Relaxed structures: P-4m2 AlInAs2(112) [zincblende (110)] on P42/mnm MnF2(100)

1 cell of AlInAs2(112) on 3 of MnF2(100), with [1-10] along [01-1]; the film is strained by +1.0% and −2.9% in the plane and +0.6% along its normal. The learned potential PET-MAD placed the film on the substrate, for up to three pairs of terminations. DFT then relaxed up to 6 Å on each side of the interface, with the rest of the substrate held and the rest of the film rigid, and the same atoms of each slab alone.

The interface (11 Al, 22 As, 48 F, 11 In and 24 Mn atoms), relaxed in r2SCAN+rVV10:
116
Lattice="3.2897 4.8354 0 -6.5793 4.8354 0 0 0 56" pbc="T T F"
F 0 1.47 7.207
F -3.29 6.305 7.207
F 0 6.305 7.207
Mn -1.645 2.418 8.155
Mn 1.645 2.418 8.155
Mn -1.645 7.253 8.155
F -3.29 3.366 9.103
F 0 3.366 9.103
F -3.29 8.201 9.103
F -4.935 5.784 9.625
F -1.645 5.784 9.625
F 1.645 5.784 9.625
Mn 0 0 10.573
Mn -3.29 4.835 10.573
Mn 0 4.835 10.573
F -4.935 3.887 11.521
F -1.645 3.887 11.521
F 1.645 3.887 11.521
F 0 1.47 12.043
F -3.29 6.305 12.043
F 0 6.305 12.043
Mn -1.645 2.418 12.991
Mn 1.645 2.418 12.991
Mn -1.645 7.253 12.991
F -3.29 3.366 13.939
F 0 3.366 13.939
F -3.29 8.201 13.939
F -4.935 5.784 14.46
F -1.645 5.784 14.46
F 1.645 5.784 14.46
Mn 0 0 15.408
Mn -3.29 4.835 15.408
Mn 0 4.835 15.408
F -4.935 3.887 16.357
F -1.645 3.887 16.357
F 1.645 3.887 16.357
F 0 1.47 16.878
F -3.29 6.305 16.878
F 0 6.305 16.878
Mn -1.645 2.418 17.826
Mn 1.645 2.418 17.826
Mn -1.645 7.253 17.826
F -3.29 3.366 18.774
F 0 3.366 18.774
F -3.29 8.201 18.774
F -4.935 5.784 19.296
F -1.645 5.784 19.296
F 1.645 5.784 19.296
Mn 0 0 20.244
Mn -3.29 4.835 20.244
Mn 0 4.835 20.244
F -4.957 3.821 21.093
F 1.647 3.794 21.082
F -1.618 3.884 21.26
F -3.256 6.264 21.696
F -0.079 1.351 21.844
F 0.086 6.248 21.803
Mn -4.927 7.173 22.526
Mn -1.613 7.188 22.584
Mn -1.691 2.478 22.929
F -3.475 3.617 23.33
F 0.172 3.34 23.521
F -3.271 8.149 23.533
F 1.599 5.546 24.184
F -4.824 5.853 24.169
F -1.602 5.886 24.268
Mn -6.411 4.779 24.876
F -1.775 3.335 25.098
Mn -0.096 4.63 25.072
Mn -3.214 4.798 25.075
F -4.761 3.816 25.98
F -0.465 0.678 26.624
As -4.098 7.098 27.469
As -0.323 4.961 27.554
In -1.562 7.249 27.848
Al 2.057 4.666 27.945
In -1.258 3.586 29.608
Al -4.526 6.089 29.689
As -0.363 1.144 29.786
As -3.836 3.729 29.832
As -3.67 7.194 31.73
Al -1.238 7.234 31.824
As -0.585 4.847 31.854
In 2 4.796 31.896
As -3.69 3.562 33.824
Al -1.258 3.626 33.907
In -4.533 6.036 33.92
As -0.539 1.265 34.002
As -0.413 4.78 35.915
Al 2.019 4.843 35.998
In -1.256 7.254 36.011
As -3.841 7.318 36.093
As -0.425 1.163 38.005
In -1.268 3.637 38.101
Al -4.572 6.061 38.088
As -3.854 3.701 38.183
As -3.727 7.216 40.095
In 2.01 4.854 40.192
Al -1.295 7.279 40.178
As -0.576 4.919 40.274
As -3.739 3.598 42.186
Al -1.307 3.662 42.269
In -4.582 6.072 42.282
As -0.588 1.301 42.364
As -0.481 4.778 44.303
Al 1.959 4.863 44.33
In -1.296 7.261 44.346
As -3.889 7.334 44.47
As -0.465 1.218 46.313
As -3.909 3.728 46.529
Al -4.614 6.095 46.511
In -1.317 3.695 46.582
In 1.755 4.518 48.089
Al -1.607 6.956 48.056
As -3.925 7 48.689
As -0.675 4.88 48.872

The strained slab of P-4m2 AlInAs2(112) [zincblende (110)] alone (11 Al, 22 As and 11 In atoms), relaxed in r2SCAN+rVV10:
44
Lattice="3.2897 4.8354 0 -6.5793 4.8354 0 0 0 35.84" pbc="T T F"
As -0.29 4.625 7.137
As -3.875 7.017 7.314
In -1.365 6.854 7.901
Al 1.948 4.38 7.981
In -1.097 3.581 9.436
As -0.267 1.092 9.506
Al -4.409 5.988 9.492
As -3.685 3.629 9.684
As -3.567 7.122 11.548
As -0.438 4.8 11.704
In 2.154 4.758 11.691
Al -1.126 7.176 11.672
As -3.57 3.514 13.654
Al -1.139 3.577 13.737
As -0.42 1.216 13.832
In -4.413 5.988 13.75
As -0.293 4.731 15.744
Al 2.139 4.795 15.827
In -1.136 7.206 15.841
As -3.722 7.27 15.923
As -0.305 1.114 17.835
In -1.148 3.588 17.931
Al -4.453 6.013 17.918
As -3.734 3.652 18.013
As -3.607 7.167 19.925
In 2.129 4.806 20.021
Al -1.175 7.23 20.008
As -0.457 4.87 20.104
As -3.619 3.55 22.016
Al -1.187 3.613 22.099
In -4.462 6.024 22.112
As -0.469 1.252 22.194
As -0.361 4.729 24.133
Al 2.079 4.814 24.16
In -1.177 7.213 24.176
As -3.769 7.285 24.3
As -0.345 1.169 26.143
Al -4.494 6.046 26.341
In -1.198 3.646 26.412
As -3.79 3.679 26.359
In 1.875 4.47 27.919
Al -1.487 6.907 27.886
As -3.805 6.952 28.519
As -0.555 4.832 28.702
